Relaxed crystal structures

TiCoPd2 (P4/mmm), relaxed in PBEsol:
{"group": "P4/mmm", "cell": {"a": 3.764, "c": 3.787}, "sites": [["Ti", "1a", 0, 0, 0], ["Co", "1c", 0.5, 0.5, 0], ["Pd", "2e", 0, 0.5, 0.5]]}

Ti2CoPd5 (I4/mmm), relaxed in r2SCAN:
{"group": "I4/mmm", "cell": {"a": 5.453, "c": 7.712}, "sites": [["Co", "2a", 0, 0, 0], ["Pd", "2b", 0, 0, 0.5], ["Ti", "4c", 0, 0.5, 0], ["Pd", "8f", 0.25, 0.25, 0.25]]}

Hf4CoPd11 (C2/m), relaxed in r2SCAN:
{"group": "C2/m", "cell": {"a": 9.719, "b": 5.59, "c": 9.18, "beta": 89.93}, "sites": [["Hf", "2a", 0, 0, 0], ["Co", "2b", 0, 0.5, 0], ["Hf", "2c", 0, 0, 0.5], ["Pd", "2d", 0, 0.5, 0.5], ["Pd", "4e", 0.25, 0.25, 0], ["Pd", "4f", 0.25, 0.25, 0.5], ["Hf", "4i", 0.3365, 0, 0.2465], ["Pd", "4i", 0.8321, 0, 0.2507], ["Pd", "8j", 0.0845, 0.2564, 0.2467]]}

Ti4Co3Pd9 (P-3m1), relaxed in r2SCAN:
{"group": "P-3m1", "cell": {"a": 5.429, "c": 8.852}, "sites": [["Ti", "1a", 0, 0, 0], ["Ti", "1b", 0, 0, 0.5], ["Ti", "2d", "1/3", "2/3", 0.2353], ["Co", "3e", 0.5, 0, 0], ["Pd", "3f", 0.5, 0, 0.5], ["Pd", "6i", 0.8316, 0.1684, 0.2428]]}

ScCoPd2 (P4/mmm), relaxed in PBEsol:
{"group": "P4/mmm", "cell": {"a": 3.907, "c": 3.781}, "sites": [["Sc", "1a", 0, 0, 0], ["Co", "1c", 0.5, 0.5, 0], ["Pd", "2e", 0, 0.5, 0.5]]}

ScTi3Co3Pd9 (P-3m1), relaxed in r2SCAN:
{"group": "P-3m1", "cell": {"a": 5.456, "c": 8.914}, "sites": [["Ti", "1a", 0, 0, 0], ["Sc", "1b", 0, 0, 0.5], ["Ti", "2d", "1/3", "2/3", 0.2382], ["Co", "3e", 0.5, 0, 0], ["Pd", "3f", 0.5, 0, 0.5], ["Pd", "6i", 0.8305, 0.1695, 0.2388]]}

ScTi3Co3Pd9 (R-3m), relaxed in r2SCAN:
{"group": "R-3m", "cell": {"a": 5.456, "c": 26.651}, "sites": [["Ti", "3a", 0, 0, 0], ["Sc", "3b", 0, 0, 0.5], ["Ti", "6c", 0, 0, 0.2544], ["Co", "9e", 0.5, 0, 0], ["Pd", "9d", 0.5, 0, 0.5], ["Pd", "18h", 0.5006, 0.4994, 0.2537]]}

Ti2CoPd5 (Cmcm), relaxed in PBEsol:
{"group": "Cmcm", "cell": {"a": 5.399, "b": 9.402, "c": 8.803}, "sites": [["Ti", "4a", 0, 0, 0], ["Co", "4b", 0, 0.5, 0], ["Pd", "8d", 0.25, 0.25, 0], ["Ti", "4c", 0, 0.3421, 0.25], ["Pd", "4c", 0, 0.8339, 0.25], ["Pd", "8g", 0.2552, 0.0824, 0.25]]}

Sc2Ti3Co3Pd12 (R-3m), relaxed in r2SCAN:
{"group": "R-3m", "cell": {"a": 5.493, "c": 33.558}, "sites": [["Ti", "3a", 0, 0, 0], ["Ti", "6c", 0, 0, 0.3969], ["Sc", "6c", 0, 0, 0.1325], ["Co", "9e", 0.5, 0, 0], ["Pd", "18h", 0.4973, 0.5027, 0.3963], ["Pd", "18h", 0.4982, 0.5018, 0.1315]]}

ScTi4Co3Pd12 (R3m), relaxed in PBEsol:
{"group": "R3m", "cell": {"a": 5.428, "c": 33.011}, "sites": [["Ti", "3a", 0, 0, 0], ["Ti", "3a", 0, 0, 0.3946], ["Sc", "3a", 0, 0, 0.1325], ["Ti", "3a", 0, 0, 0.8674], ["Ti", "3a", 0, 0, 0.6056], ["Co", "9b", 0.4989, 0.5011, -0.0003], ["Pd", "9b", 0.497, 0.503, 0.3965], ["Pd", "9b", 0.4993, 0.5007, 0.1326], ["Pd", "9b", 0.502, 0.498, 0.8686], ["Pd", "9b", 0.5016, 0.4984, 0.6027]]}

ScTi4Co3Pd12 (R3m), relaxed in r2SCAN:
{"group": "R3m", "cell": {"a": 5.47, "c": 33.392}, "sites": [["Ti", "3a", 0, 0, 0], ["Ti", "3a", 0, 0, 0.3963], ["Sc", "3a", 0, 0, 0.1323], ["Ti", "3a", 0, 0, 0.8676], ["Ti", "3a", 0, 0, 0.604], ["Co", "9b", 0.4993, 0.5007, -0.0004], ["Pd", "9b", 0.497, 0.503, 0.3966], ["Pd", "9b", 0.4995, 0.5005, 0.1328], ["Pd", "9b", 0.5018, 0.4982, 0.8684], ["Pd", "9b", 0.5016, 0.4984, 0.6025]]}

ScTi4Co3Pd12 (P4mm), relaxed in r2SCAN:
{"group": "P4mm", "cell": {"a": 3.88, "c": 19.019}, "sites": [["Co", "2c", 0.5, 0, 0], ["Ti", "1a", 0, 0, 0.083], ["Co", "1b", 0.5, 0.5, 0.0814], ["Pd", "2c", 0.5, 0, 0.1795], ["Ti", "1a", 0, 0, 0.287], ["Pd", "1b", 0.5, 0.5, 0.2824], ["Pd", "2c", 0.5, 0, 0.3846], ["Sc", "1a", 0, 0, 0.494], ["Pd", "1b", 0.5, 0.5, 0.4932], ["Pd", "2c", 0.5, 0, 0.6018], ["Ti", "1a", 0, 0, 0.7011], ["Pd", "1b", 0.5, 0.5, 0.7038], ["Pd", "2c", 0.5, 0, 0.8057], ["Ti", "1a", 0, 0, 0.9101], ["Pd", "1b", 0.5, 0.5, 0.9082]]}

TiCoPd2 (P4mm), relaxed in PBEsol:
{"group": "P4mm", "cell": {"a": 3.794, "c": 11.15}, "sites": [["Co", "2c", 0.5, 0, 0], ["Ti", "1a", 0, 0, 0.1416], ["Co", "1b", 0.5, 0.5, 0.1423], ["Pd", "2c", 0.5, 0, 0.311], ["Ti", "1a", 0, 0, 0.4905], ["Pd", "1b", 0.5, 0.5, 0.4886], ["Pd", "2c", 0.5, 0, 0.6644], ["Ti", "1a", 0, 0, 0.8504], ["Pd", "1b", 0.5, 0.5, 0.8408]]}
